Relaxed point defects in Y2TiO5 (Pnma)

Each is one defect in a periodic cell, named by the atoms that it adds and removes. Nearby atoms may have rearranged, and its site needn't be the most stable one. Unless it was free, the lattice is the bulk crystal's, which may come from another functional.

One interstitial Zn atom (O60Ti12Y24Zn, charge +1, atomic moments summing to 0.7 μB), loosely relaxed in r2SCAN:
97
Lattice="10.3399 0 0 0 11.0615 0 0 0 11.2424" pbc="T T T"
Zn 0.834 10.144 0.208
O 2.102 0.744 0.491
O 2.337 4.61 0.498
O 2.103 8.479 0.49
Y 3.785 2.785 0.66
Y 3.782 6.439 0.658
Y 3.857 10.142 0.66
O 5.063 0.931 1.181
O 5.092 4.611 1.18
O 5.062 8.29 1.181
O 7.872 0.914 1.31
Ti 8.552 2.767 1.346
O 7.919 4.61 1.308
Ti 8.551 6.453 1.347
O 7.87 8.305 1.31
Ti 8.478 10.139 1.361
O 10.28 2.756 1.787
O 10.28 6.464 1.787
O 10.24 10.141 1.913
Y 1.203 4.61 2.516
Y 1.22 0.974 2.643
O 2.553 2.759 2.584
O 2.553 6.462 2.584
Y 1.219 8.246 2.643
O 2.507 10.141 2.63
O 7.684 2.761 3.032
O 7.685 6.458 3.033
O 7.652 10.139 3.047
Y 6.348 0.933 3.142
Y 6.375 4.61 3.123
Y 6.346 8.285 3.142
O 5.126 2.778 3.907
O 5.125 6.441 3.908
O 5.102 10.14 3.887
Ti 3.394 2.78 4.315
O 2.742 4.61 4.31
Ti 3.392 6.441 4.316
Ti 3.371 10.14 4.316
O 2.755 0.94 4.364
O 10.294 4.609 4.422
O 2.753 8.279 4.364
O 10.284 0.936 4.484
O 10.283 8.283 4.485
Y 8.944 2.782 4.973
Y 8.944 6.436 4.974
Y 8.941 10.141 4.989
O 7.507 0.922 5.124
O 7.5 4.609 5.118
O 7.506 8.297 5.124
O 2.865 2.79 6.131
O 2.864 6.429 6.132
O 2.841 10.14 6.132
Y 1.394 0.933 6.311
Y 1.406 4.609 6.263
Y 1.393 8.285 6.313
O 0.062 2.806 6.777
O 0.061 6.412 6.776
O 0.057 10.141 6.783
O 7.612 2.772 6.912
Ti 6.97 4.609 6.941
O 7.61 6.447 6.913
O 7.611 10.141 6.925
Ti 6.992 0.929 6.952
Ti 6.99 8.29 6.952
O 5.234 4.61 7.337
O 5.261 0.94 7.352
O 5.26 8.279 7.351
Y 4.02 2.781 8.129
Y 4.019 6.438 8.129
Y 4.058 10.141 8.094
O 2.728 0.939 8.169
O 2.668 4.609 8.248
O 2.73 8.282 8.17
O 7.828 0.926 8.663
Y 9.144 2.787 8.697
O 7.795 4.609 8.656
Y 9.143 6.432 8.696
O 7.828 8.293 8.662
Y 9.172 10.141 8.719
O 0.136 0.998 9.206
O 0.137 8.223 9.196
O 0.077 4.61 9.499
Ti 1.818 0.935 9.801
Ti 1.816 8.29 9.8
Ti 1.804 4.611 9.92
O 2.6 10.143 9.864
O 2.45 2.735 9.99
O 2.446 6.486 9.989
O 5.25 2.778 10.078
O 5.248 6.443 10.077
O 5.297 10.141 10.077
Y 6.591 0.936 10.582
Y 6.605 4.611 10.602
Y 6.591 8.283 10.582
O 8.054 2.76 10.757
O 8.055 6.461 10.757
O 8.04 10.14 10.769

One interstitial Zn atom (O120Ti24Y48Zn, charge +2), relaxed in r2SCAN:
193
Lattice="-10.3399 -11.0615 0 10.3399 -11.0615 0 -10.3399 0 11.2424" pbc="T T T"
Zn -9.222 -11.983 0.26
O 2.324 -17.514 0.495
O 2.323 -13.828 0.494
O -8.125 -13.701 0.477
O -8.126 -10.265 0.477
O 2.323 -10.138 0.493
O 2.324 -6.452 0.495
Y 3.761 -15.663 0.648
Y 3.763 -11.983 0.646
Y 3.761 -8.304 0.648
Y -6.556 -15.707 0.656
Y -6.556 -8.26 0.656
Y -6.382 -11.984 0.77
O -5.236 -17.494 1.186
O -5.239 -13.849 1.193
O 5.106 -13.828 1.186
O -5.239 -10.118 1.192
O 5.106 -10.139 1.185
O -5.235 -6.473 1.186
Ti -1.798 -19.356 1.341
O -2.428 -17.521 1.307
Ti -1.794 -15.673 1.337
O -2.44 -13.832 1.304
Ti -1.806 -11.983 1.334
O -2.441 -10.135 1.304
O 7.884 -10.147 1.304
Ti -1.794 -8.294 1.336
O -2.427 -6.446 1.307
Ti -1.798 -4.611 1.341
O -2.457 -2.757 1.304
Ti -1.88 -0.922 1.33
O -0.056 -15.673 1.726
O -10.419 -11.984 1.689
O -0.069 -11.983 1.723
O -0.056 -8.294 1.725
O -0.06 -19.365 1.755
O -0.06 -4.601 1.755
Y 1.192 -17.502 2.513
Y 1.19 -13.825 2.503
Y 1.19 -10.141 2.503
Y 1.192 -6.464 2.513
O -7.798 -15.669 2.586
O 2.522 -15.671 2.587
Y -9.143 -13.908 2.631
O -7.899 -11.983 2.603
O 2.518 -11.983 2.584
Y -9.143 -10.059 2.631
O -7.798 -8.297 2.586
O 2.522 -8.296 2.587
O -2.646 -19.366 3.04
O -2.637 -15.678 3.04
O -2.652 -11.983 3.038
O -2.637 -8.289 3.04
O -2.646 -4.601 3.04
O -2.651 -0.922 3.046
Y -3.969 -17.518 3.122
Y -3.954 -13.842 3.132
Y -3.955 -10.125 3.132
Y 6.347 -10.133 3.127
Y -3.969 -6.449 3.122
Y -3.993 -2.772 3.127
O -5.276 -11.983 3.774
O -5.226 -19.354 3.893
O -5.215 -15.678 3.912
O 5.109 -11.983 3.892
O -5.215 -8.289 3.912
O -5.226 -4.613 3.892
O -7.598 -17.512 4.318
Ti -6.949 -15.69 4.311
O -7.599 -13.838 4.338
O 2.743 -13.827 4.313
Ti -6.989 -11.983 4.287
Ti 3.372 -11.983 4.282
O -7.599 -10.128 4.338
O 2.743 -10.139 4.313
Ti -6.949 -8.277 4.312
Ti 3.376 -8.297 4.287
O -7.598 -6.455 4.318
Ti -6.964 -4.608 4.286
O -0.056 -17.517 4.445
O -0.063 -13.828 4.434
O -0.063 -10.139 4.434
O -0.056 -6.45 4.444
O -10.408 -13.821 4.461
O -10.408 -10.145 4.461
Y -1.402 -15.674 4.985
Y -11.766 -11.983 5.021
Y -1.406 -11.983 4.976
Y -11.756 -8.289 4.996
Y -1.402 -8.292 4.985
Y -1.417 -4.616 4.996
O -2.84 -17.516 5.133
O -2.847 -13.826 5.129
O -13.187 -10.142 5.14
O -2.847 -10.139 5.129
O -2.84 -6.45 5.133
O -2.847 -2.762 5.14
O -7.495 -19.354 6.109
O -7.495 -15.677 6.125
O -7.491 -11.984 6.113
O 2.837 -11.984 6.111
O -7.495 -8.29 6.125
O -7.495 -4.613 6.109
Y 1.4 -13.83 6.227
Y 1.4 -10.136 6.227
Y -8.939 -17.518 6.267
Y -8.937 -13.829 6.294
Y -8.937 -10.137 6.295
Y -8.938 -6.448 6.267
O -10.286 -15.671 6.811
O -10.284 -11.983 6.819
O 0.053 -11.983 6.797
O -10.285 -8.295 6.811
O 0.058 -8.302 6.81
O -10.281 -4.603 6.811
O -2.746 -15.671 6.924
O -13.086 -11.983 6.941
O -2.752 -11.983 6.917
O -13.094 -8.295 6.931
O -2.747 -8.295 6.924
O -2.754 -4.61 6.931
Ti -3.38 -17.512 6.953
Ti -13.717 -13.828 6.961
Ti -3.384 -13.831 6.953
Ti -13.717 -10.138 6.961
Ti -3.384 -10.135 6.953
Ti -3.38 -6.455 6.953
O -5.12 -17.506 7.342
O -5.12 -6.461 7.341
O -5.118 -13.829 7.355
O -15.455 -10.15 7.362
O -5.118 -10.137 7.355
O -5.115 -2.755 7.361
Y -6.332 -19.332 8.109
Y -6.367 -15.668 8.136
Y -16.699 -11.983 8.1
Y -6.364 -11.983 8.137
Y -6.367 -8.298 8.136
Y -6.332 -4.634 8.109
O -7.674 -21.182 8.172
O -7.697 -17.523 8.221
O -7.696 -13.825 8.216
O -7.696 -10.141 8.216
O -7.697 -6.442 8.221
O -7.674 -2.784 8.172
Y -11.537 -15.671 8.736
O -12.868 -13.83 8.664
O -2.527 -13.824 8.653
Y -11.538 -11.983 8.747
Y -1.223 -11.983 8.681
O -12.867 -10.137 8.664
O -2.527 -10.142 8.653
Y -11.537 -8.295 8.737
Y -1.219 -8.282 8.727
O -12.874 -6.454 8.659
O -2.535 -6.45 8.659
Y -11.558 -4.622 8.727
O -10.286 -17.512 9.516
O -10.29 -13.824 9.518
O -10.29 -10.143 9.517
O 0.051 -10.121 9.508
O -10.286 -6.455 9.516
O -10.289 -2.784 9.509
Ti -8.542 -21.092 9.807
Ti -8.542 -2.874 9.807
Ti -8.552 -17.478 9.916
O -7.919 -15.664 9.944
Ti -8.554 -13.816 9.917
O -18.457 -11.983 9.861
O -7.915 -11.983 9.945
Ti -8.554 -10.15 9.916
O -7.919 -8.303 9.944
Ti -8.552 -6.489 9.916
O -7.888 -19.345 9.971
O -7.887 -4.622 9.971
O -5.116 -15.672 10.066
O -15.523 -11.983 10.096
O -5.111 -11.983 10.063
O -15.452 -8.291 10.063
O -5.116 -8.294 10.066
O -5.112 -4.614 10.063
Y -14.087 -13.851 10.59
Y -3.785 -13.839 10.593
Y -14.088 -10.116 10.59
Y -3.785 -10.128 10.593
Y -3.762 -6.457 10.607
Y -14.102 -6.447 10.606
O -12.671 -15.676 10.755
O -12.7 -11.983 10.753
O -2.324 -11.983 10.75
O -12.671 -8.291 10.754
O -2.326 -8.304 10.757
O -12.666 -4.601 10.757

One interstitial Zn atom (O120Ti24Y48Zn), relaxed in r2SCAN:
193
Lattice="-10.3399 -11.0615 0 10.3399 -11.0615 0 -10.3399 0 11.2424" pbc="T T T"
Zn 0.626 -0.926 0.109
O 2.322 -17.537 0.495
O 2.319 -13.835 0.506
O -8.162 -13.699 0.489
O -8.168 -10.271 0.489
O 2.319 -10.132 0.506
O 2.322 -6.43 0.494
Y -6.591 -15.656 0.627
Y -6.507 -11.984 0.636
Y -6.589 -8.31 0.628
Y 3.751 -15.682 0.651
Y 3.747 -11.984 0.659
Y 3.751 -8.285 0.65
O -5.243 -17.486 1.189
O -5.255 -13.828 1.183
O 5.097 -13.837 1.198
O -5.256 -10.139 1.183
O 5.097 -10.132 1.197
O -5.243 -6.482 1.188
Ti -1.794 -19.359 1.345
O -2.429 -17.522 1.31
Ti -1.793 -15.674 1.342
O -2.435 -13.829 1.314
Ti -1.787 -11.984 1.349
O -2.435 -10.138 1.314
O 7.892 -10.148 1.316
Ti -1.792 -8.293 1.342
O -2.429 -6.445 1.311
Ti -1.793 -4.608 1.345
O -2.448 -2.758 1.317
Ti -1.867 -0.922 1.364
O -0.059 -15.678 1.748
O -0.058 -8.289 1.747
O -0.06 -19.376 1.767
O -0.057 -11.983 1.763
O -0.06 -4.59 1.768
O -10.438 -11.983 1.945
Y 1.201 -17.519 2.515
Y 1.194 -13.83 2.539
Y 1.194 -10.137 2.537
Y 1.201 -6.448 2.515
O -7.785 -15.663 2.591
O 2.521 -15.677 2.597
Y -9.109 -13.863 2.612
O -7.804 -11.984 2.622
O 2.513 -11.984 2.603
Y -9.11 -10.105 2.612
O -7.785 -8.305 2.591
O 2.522 -8.291 2.596
O -2.66 -19.364 3.039
O -2.658 -15.677 3.033
O -2.659 -11.984 3.04
O -2.658 -8.29 3.033
O -2.66 -4.603 3.039
O -2.695 -0.922 3.046
Y -3.982 -17.518 3.119
Y -3.97 -13.831 3.129
Y -3.97 -10.136 3.129
Y 6.331 -10.131 3.136
Y -3.982 -6.449 3.119
Y -4.009 -2.775 3.137
O -5.236 -19.356 3.912
O -5.211 -15.676 3.927
O -5.219 -11.983 3.901
O 5.093 -11.984 3.928
O -5.211 -8.292 3.926
O -5.237 -4.611 3.913
O -7.599 -17.509 4.324
Ti -6.945 -15.685 4.315
O 2.721 -13.832 4.343
Ti -6.95 -11.983 4.315
Ti 3.349 -11.984 4.318
O 2.722 -10.135 4.342
Ti -6.945 -8.282 4.315
Ti 3.363 -8.304 4.308
O -7.599 -6.458 4.324
Ti -6.978 -4.601 4.309
O -0.057 -17.544 4.419
O -7.575 -13.836 4.354
O -7.576 -10.131 4.354
O -0.072 -10.126 4.449
O -0.058 -6.425 4.42
O -10.381 -13.834 4.481
O -0.072 -13.84 4.451
O -10.381 -10.133 4.481
Y -1.411 -15.68 4.972
Y -11.73 -11.983 4.99
Y -1.411 -11.983 4.986
Y -11.739 -8.291 4.981
Y -1.411 -8.288 4.973
Y -1.399 -4.615 4.981
O -2.846 -17.519 5.127
O -2.853 -13.83 5.136
O -13.159 -10.143 5.123
O -2.853 -10.136 5.136
O -2.846 -6.447 5.127
O -2.819 -2.761 5.123
O -7.51 -19.348 6.126
O -7.482 -15.677 6.134
O -7.493 -11.984 6.135
O 2.818 -11.984 6.128
O -7.481 -8.292 6.134
O -7.511 -4.62 6.127
Y -8.94 -17.511 6.262
Y -8.924 -13.833 6.298
Y 1.355 -13.838 6.334
Y -8.924 -10.134 6.298
Y 1.358 -10.129 6.328
Y -8.94 -6.457 6.262
O 0.031 -8.219 6.746
O -10.31 -4.69 6.744
O -10.27 -15.67 6.816
O -10.271 -11.983 6.814
O 0.035 -11.981 6.766
O -10.27 -8.297 6.816
O -2.755 -15.673 6.925
Ti -13.679 -13.837 6.948
O -13.065 -11.983 6.929
O -2.748 -11.984 6.928
Ti -13.679 -10.13 6.948
O -13.056 -8.292 6.918
O -2.755 -8.294 6.926
O -2.716 -4.613 6.918
Ti -3.381 -17.515 6.952
Ti -3.377 -13.817 6.971
Ti -3.377 -10.15 6.972
Ti -3.38 -6.452 6.952
O -5.118 -17.515 7.343
O -15.415 -10.108 7.314
O -5.118 -6.451 7.342
O -5.075 -2.796 7.314
O -5.113 -13.826 7.376
O -5.113 -10.141 7.376
Y -6.351 -19.36 8.131
Y -6.366 -15.679 8.147
Y -16.591 -11.983 8.073
Y -6.366 -8.288 8.147
Y -6.351 -4.606 8.131
O -7.602 -21.215 8.166
O -7.691 -17.534 8.224
O -7.685 -13.833 8.23
Y -6.365 -11.984 8.154
O -7.685 -10.134 8.23
O -7.691 -6.433 8.224
O -7.599 -2.75 8.167
Y -11.526 -15.678 8.738
O -12.847 -13.832 8.663
O -2.53 -13.821 8.676
Y -11.521 -11.983 8.743
O -12.847 -10.135 8.663
O -2.531 -10.146 8.675
Y -11.526 -8.289 8.738
Y -1.214 -8.282 8.691
O -12.889 -6.47 8.662
O -2.549 -6.436 8.663
Y -11.553 -4.624 8.689
Y -1.129 -11.984 8.763
O 0.169 -10.03 9.022
O -10.166 -2.876 9.003
O -10.286 -17.527 9.509
O -10.279 -13.836 9.515
O -10.279 -10.131 9.515
O -10.286 -6.44 9.508
Ti -8.544 -21.274 9.802
Ti -8.546 -2.691 9.8
Ti -8.551 -17.548 9.912
Ti -8.546 -13.837 9.926
O -17.961 -11.983 9.854
Ti -8.546 -10.13 9.926
Ti -8.551 -6.419 9.912
O -7.921 -19.414 9.962
O -7.921 -15.69 9.953
O -7.93 -11.984 9.956
O -7.922 -8.277 9.952
O -7.924 -4.554 9.96
O -5.113 -15.686 10.075
O -15.328 -11.983 10.059
O -5.133 -11.984 10.08
O -15.446 -8.301 10.067
O -5.113 -8.28 10.075
O -5.107 -4.603 10.067
Y -14.072 -13.827 10.602
Y -3.786 -13.837 10.601
Y -14.072 -10.14 10.602
Y -3.786 -10.13 10.601
Y -14.101 -6.459 10.613
Y -3.762 -6.446 10.613
O -12.65 -15.677 10.76
O -12.612 -11.983 10.765
O -2.392 -11.984 10.78
O -12.65 -8.29 10.76
O -2.304 -8.308 10.758
O -12.642 -4.598 10.758

One interstitial Cl atom (ClO60Ti12Y24, charge -1), relaxed in r2SCAN:
97
Lattice="10.3399 0 0 0 11.0615 0 0 0 11.2424" pbc="T T T"
Cl 0.192 9.786 0.073
O 2.353 0.924 0.488
O 2.337 4.607 0.491
O 2.463 8.25 0.452
Y 3.769 2.762 0.645
Y 3.776 6.444 0.638
Y 3.783 10.122 0.636
O 5.128 0.935 1.197
O 5.13 4.589 1.206
O 5.148 8.275 1.205
O 7.927 4.607 1.317
O 7.97 0.918 1.353
Ti 8.56 2.763 1.363
Ti 8.554 6.45 1.36
O 7.943 8.288 1.358
Ti 8.536 10.131 1.451
O 10.299 2.759 1.75
O 10.291 6.458 1.76
Y 1.21 4.608 2.52
Y 1.179 8.316 2.54
Y 1.184 0.909 2.564
O 2.533 2.762 2.596
O 2.522 6.456 2.598
O 2.507 10.134 2.569
O 10.012 10.181 2.649
O 7.488 10.131 3.019
Y 6.326 0.938 3.144
O 7.68 2.769 3.052
Y 6.361 4.603 3.13
O 7.673 6.437 3.051
Y 6.321 8.266 3.153
O 5.106 2.773 3.926
O 5.093 6.432 3.927
O 5.067 10.133 3.953
O 2.732 0.914 4.336
Ti 3.365 2.76 4.305
O 2.734 4.607 4.334
Ti 3.35 6.462 4.313
O 2.729 8.295 4.337
Ti 3.336 10.124 4.32
O 10.286 4.595 4.417
O -0.001 1.063 4.527
O 0.002 8.177 4.531
Y 9.039 10.146 4.802
Y 8.953 2.779 4.995
Y 8.951 6.431 4.982
O 7.543 0.904 5.119
O 7.489 4.604 5.139
O 7.549 8.304 5.122
O 2.856 2.759 6.126
O 2.834 6.457 6.141
O 2.813 10.128 6.144
Y 1.395 0.935 6.321
Y 1.408 4.598 6.27
Y 1.346 8.271 6.407
O 0.069 2.814 6.833
O 0.043 6.343 6.786
O 0.026 10.17 6.757
Ti 7.015 0.9 6.949
O 7.626 2.759 6.929
O 7.619 6.444 6.931
Ti 7.018 8.31 6.948
O 7.6 10.135 6.946
Ti 6.983 4.601 6.96
O 5.273 0.937 7.33
O 5.243 4.599 7.334
O 5.281 8.279 7.324
Y 4.013 2.767 8.135
Y 4.024 6.432 8.132
Y 4.061 10.148 8.108
O 2.726 0.932 8.211
O 2.677 4.597 8.208
O 2.802 8.292 8.234
O 7.841 0.915 8.676
Y 9.155 2.766 8.734
O 7.804 4.596 8.678
Y 9.155 6.429 8.708
O 7.848 8.29 8.686
Y 9.166 10.128 8.752
O 0.243 8.194 8.973
O 0.137 0.975 9.341
O 0.071 4.602 9.524
Ti 1.841 0.915 9.89
O 2.456 2.761 9.942
Ti 1.811 4.607 9.903
O 2.427 6.443 9.92
Ti 1.842 8.314 9.854
O 2.552 10.147 9.885
O 5.244 2.78 10.069
O 5.248 6.422 10.071
O 5.247 10.141 10.057
Y 6.596 0.909 10.63
Y 6.595 4.6 10.625
Y 6.595 8.309 10.632
O 8.035 2.752 10.78
O 8.053 6.464 10.772
O 7.872 10.147 10.834

One interstitial Cl atom (ClO60Ti12Y24, charge +3), loosely relaxed in r2SCAN:
97
Lattice="10.3399 0 0 0 11.0615 0 0 0 11.2424" pbc="T T T"
Cl 0.849 10.31 0.233
O 2.462 8.228 0.445
O 1.314 0.793 0.453
O 2.372 4.613 0.498
Y 3.822 6.414 0.646
Y 3.913 2.89 0.726
Y 3.964 9.994 0.76
O 4.968 0.917 1.141
O 5.175 4.617 1.198
O 5.187 8.259 1.201
O 7.767 0.932 1.298
O 7.961 4.618 1.306
Ti 8.585 6.465 1.34
O 7.93 8.316 1.3
Ti 8.378 10.175 1.338
Ti 8.533 2.785 1.357
O 10.326 6.482 1.738
O 10.179 10.286 1.823
O 10.243 2.784 1.876
Y 1.209 4.617 2.516
O 2.455 10.203 2.544
O 2.55 2.733 2.563
O 2.574 6.441 2.598
Y 1.263 8.234 2.564
Y 1.14 1.032 2.773
O 7.673 2.764 3.039
O 7.74 6.463 3.034
Y 6.328 0.95 3.146
Y 6.41 4.629 3.145
O 7.649 10.15 3.051
Y 6.389 8.263 3.162
O 5.06 10.138 3.776
O 5.111 2.783 3.874
O 5.144 6.443 3.918
Ti 3.39 2.781 4.32
O 2.765 4.602 4.331
Ti 3.411 6.44 4.315
O 2.773 8.299 4.297
Ti 3.346 10.152 4.26
O 2.722 0.937 4.379
O 10.322 4.63 4.44
O 10.332 8.315 4.418
O 10.26 0.914 4.552
Y 8.947 2.803 4.973
Y 9.001 6.451 4.972
Y 8.934 10.124 5.007
O 7.508 0.922 5.114
O 7.535 4.629 5.123
O 7.544 8.29 5.125
O 2.874 2.754 6.146
O 2.874 6.468 6.143
O 2.874 10.125 6.102
Y 1.38 0.921 6.334
Y 1.422 4.602 6.28
Y 1.426 8.304 6.268
O 0.065 2.816 6.769
O 0.113 6.47 6.821
O 0.053 10.086 6.801
Ti 7.005 0.939 6.925
O 7.599 2.787 6.909
Ti 6.99 4.634 6.936
O 7.671 6.447 6.908
Ti 7.016 8.249 6.937
O 7.57 10.129 6.927
O 5.265 0.944 7.292
O 5.247 4.629 7.328
O 5.271 8.214 7.309
Y 4.198 10.099 7.962
Y 4.101 2.78 8.093
Y 4.017 6.417 8.123
O 2.794 0.837 8.201
O 2.683 4.509 8.259
O 2.736 8.41 8.297
O 7.82 4.638 8.649
O 7.812 0.922 8.651
Y 9.108 2.801 8.679
Y 9.193 6.442 8.73
O 7.851 8.279 8.65
Y 9.121 10.127 8.682
O 0.135 0.993 9.03
O 0.087 4.568 9.511
O 0.104 8.271 9.55
Ti 1.765 1.049 9.663
Ti 1.812 4.551 9.928
O 2.436 6.376 9.889
Ti 1.848 8.136 9.887
O 2.484 2.672 10.1
O 5.264 2.81 10.065
O 5.252 6.438 10.062
O 5.141 10.1 10.051
O 2.134 10.24 10.177
Y 6.55 0.959 10.558
Y 6.65 4.621 10.594
Y 6.61 8.248 10.564
O 7.961 10.161 10.744
O 8.058 2.746 10.75
O 8.054 6.463 10.757

One interstitial Cl atom (ClO60Ti12Y24, atomic moments summing to 0.9 μB), loosely relaxed in r2SCAN:
97
Lattice="10.3399 0 0 0 11.0615 0 0 0 11.2424" pbc="T T T"
O 2.32 0.91 0.491
O 2.319 4.622 0.491
O 2.479 8.298 0.475
Y 3.753 2.766 0.649
Y 3.783 6.45 0.657
Y 3.784 10.143 0.658
O 5.11 0.942 1.195
O 5.109 4.589 1.195
O 5.132 8.296 1.207
O 7.902 0.929 1.328
O 7.902 4.601 1.33
O 7.855 8.296 1.344
Ti 8.545 2.765 1.357
Ti 8.508 6.443 1.372
Ti 8.511 10.148 1.37
O 10.283 2.765 1.752
O 10.214 6.4 1.937
O 10.221 10.189 1.918
Y 1.196 0.927 2.532
Y 1.197 4.602 2.534
Y 1.207 8.296 2.519
O 2.538 2.765 2.594
O 2.52 6.454 2.592
O 2.52 10.139 2.593
O 7.633 6.447 3.045
O 7.637 10.145 3.045
Y 6.344 0.932 3.129
O 7.683 2.764 3.054
Y 6.343 4.597 3.13
Y 6.327 8.297 3.144
O 5.113 2.765 3.922
O 5.095 6.446 3.919
O 5.095 10.146 3.919
O 2.737 0.923 4.335
Ti 3.375 2.765 4.302
O 2.737 4.608 4.334
Ti 3.358 6.455 4.305
O 2.734 8.296 4.331
Ti 3.359 10.137 4.305
O 10.289 0.96 4.451
O 10.289 4.569 4.453
O 10.307 8.298 4.465
Y 8.955 6.44 4.945
Y 8.954 10.153 4.946
Y 8.942 2.765 4.986
O 7.5 0.919 5.13
O 7.501 4.613 5.129
O 7.525 8.297 5.135
O 2.841 2.765 6.124
O 2.823 6.459 6.131
O 2.823 10.133 6.131
Y 1.398 0.929 6.273
Y 1.399 4.603 6.273
Y 1.382 8.296 6.311
O 0.06 2.766 6.832
O 0.03 6.393 6.767
O 0.031 10.2 6.766
Ti 6.965 0.931 6.947
O 7.607 2.766 6.919
Ti 6.967 4.602 6.947
O 7.603 6.448 6.926
O 7.601 10.146 6.926
Ti 6.993 8.296 6.956
O 5.227 0.938 7.336
O 5.229 4.593 7.339
O 5.262 8.296 7.345
Y 3.974 2.765 8.135
Y 4.017 6.429 8.12
Y 4.017 10.164 8.12
O 2.656 0.922 8.22
O 2.656 4.609 8.22
O 2.78 8.297 8.214
O 7.802 0.938 8.657
Y 9.139 2.766 8.744
O 7.806 4.596 8.657
Y 9.118 6.421 8.705
O 0.304 8.312 8.739
O 7.847 8.296 8.679
Y 9.115 10.176 8.704
O 0.052 0.908 9.511
O 0.052 4.624 9.511
Ti 1.789 0.924 9.912
O 2.405 2.766 9.948
Ti 1.789 4.608 9.912
O 2.426 6.458 9.932
Ti 1.895 8.297 9.885
O 2.428 10.136 9.934
O 5.204 2.763 10.063
O 5.212 6.44 10.065
O 5.215 10.153 10.066
Y 6.571 0.933 10.615
Y 6.568 4.595 10.615
Y 6.56 8.295 10.618
O 8.014 2.766 10.77
O 7.935 6.415 10.779
O 7.95 10.173 10.775
Cl 10.116 8.259 10.971

One interstitial Cl atom (ClO60Ti12Y24, charge +2, atomic moments summing to 0.9 μB), loosely relaxed in r2SCAN:
97
Lattice="10.3399 0 0 0 11.0615 0 0 0 11.2424" pbc="T T T"
O 2.315 0.901 0.486
O 2.329 4.603 0.483
O 2.567 8.277 0.498
Y 3.754 2.772 0.641
Y 3.81 6.357 0.658
Y 3.808 10.203 0.687
O 5.112 0.957 1.183
O 5.141 4.577 1.189
O 5.119 8.281 1.188
O 7.882 0.928 1.296
Ti 8.555 2.783 1.34
O 7.941 4.625 1.304
O 7.787 8.306 1.309
Ti 8.364 10.154 1.346
Ti 8.539 6.46 1.351
O 10.286 2.764 1.748
O 10.208 10.124 1.708
O 10.277 6.477 1.762
Y 1.216 0.965 2.527
Y 1.186 4.606 2.513
O 2.532 2.773 2.586
O 2.542 6.427 2.586
Y 1.255 8.239 2.564
O 2.47 10.137 2.579
O 7.701 2.766 3.029
O 7.7 6.465 3.046
Y 6.338 0.962 3.141
Y 6.384 4.605 3.127
O 7.659 10.15 3.052
Y 6.343 8.276 3.178
O 5.087 10.149 3.839
O 5.123 2.782 3.911
O 5.126 6.433 3.894
O 2.753 0.928 4.311
Ti 3.384 2.776 4.298
O 2.741 4.605 4.328
Ti 3.391 6.427 4.299
O 2.77 8.281 4.309
Ti 3.359 10.146 4.271
O 10.286 0.896 4.423
O 10.293 4.618 4.444
O 10.312 8.309 4.422
Y 8.95 2.768 4.967
Y 8.949 6.451 4.978
Y 8.941 10.146 4.996
O 7.503 0.924 5.123
O 7.519 4.614 5.125
O 7.514 8.304 5.141
O 2.834 2.762 6.111
O 2.85 6.454 6.113
O 2.84 10.133 6.098
Y 1.414 8.292 6.242
Y 1.405 0.924 6.26
Y 1.404 4.609 6.269
O 0.062 2.758 6.793
O 0.067 6.48 6.814
O 0.041 10.129 6.817
Ti 6.963 0.95 6.937
O 7.615 2.771 6.908
Ti 6.969 4.598 6.938
O 7.598 6.446 6.927
O 7.582 10.156 6.927
Ti 6.994 8.291 6.966
O 5.227 0.945 7.339
O 5.23 4.592 7.324
O 5.266 8.288 7.397
Y 3.971 2.771 8.109
Y 4.019 6.413 8.095
Y 4.015 10.163 8.061
O 2.655 0.912 8.192
O 2.654 4.611 8.208
O 2.699 8.287 8.189
O 7.811 0.951 8.651
Y 9.168 2.77 8.724
O 7.818 4.6 8.652
Y 9.132 6.405 8.707
O 7.885 8.302 8.657
Y 9.094 10.204 8.67
O 0.077 0.9 9.476
O 0.07 4.612 9.488
O 0.146 8.296 9.513
Ti 1.815 0.917 9.887
O 2.412 2.752 9.933
Ti 1.802 4.593 9.897
O 2.477 6.449 9.944
Ti 1.997 8.285 9.896
O 2.567 10.132 9.93
O 5.213 2.796 10.05
O 5.243 6.421 10.054
O 5.238 10.158 10.05
Y 6.547 1.017 10.582
Y 6.6 4.605 10.598
Y 6.548 8.238 10.552
O 7.794 10.161 10.742
O 8.027 2.774 10.755
O 8.041 6.476 10.751
Cl 0.002 9.197 11.217
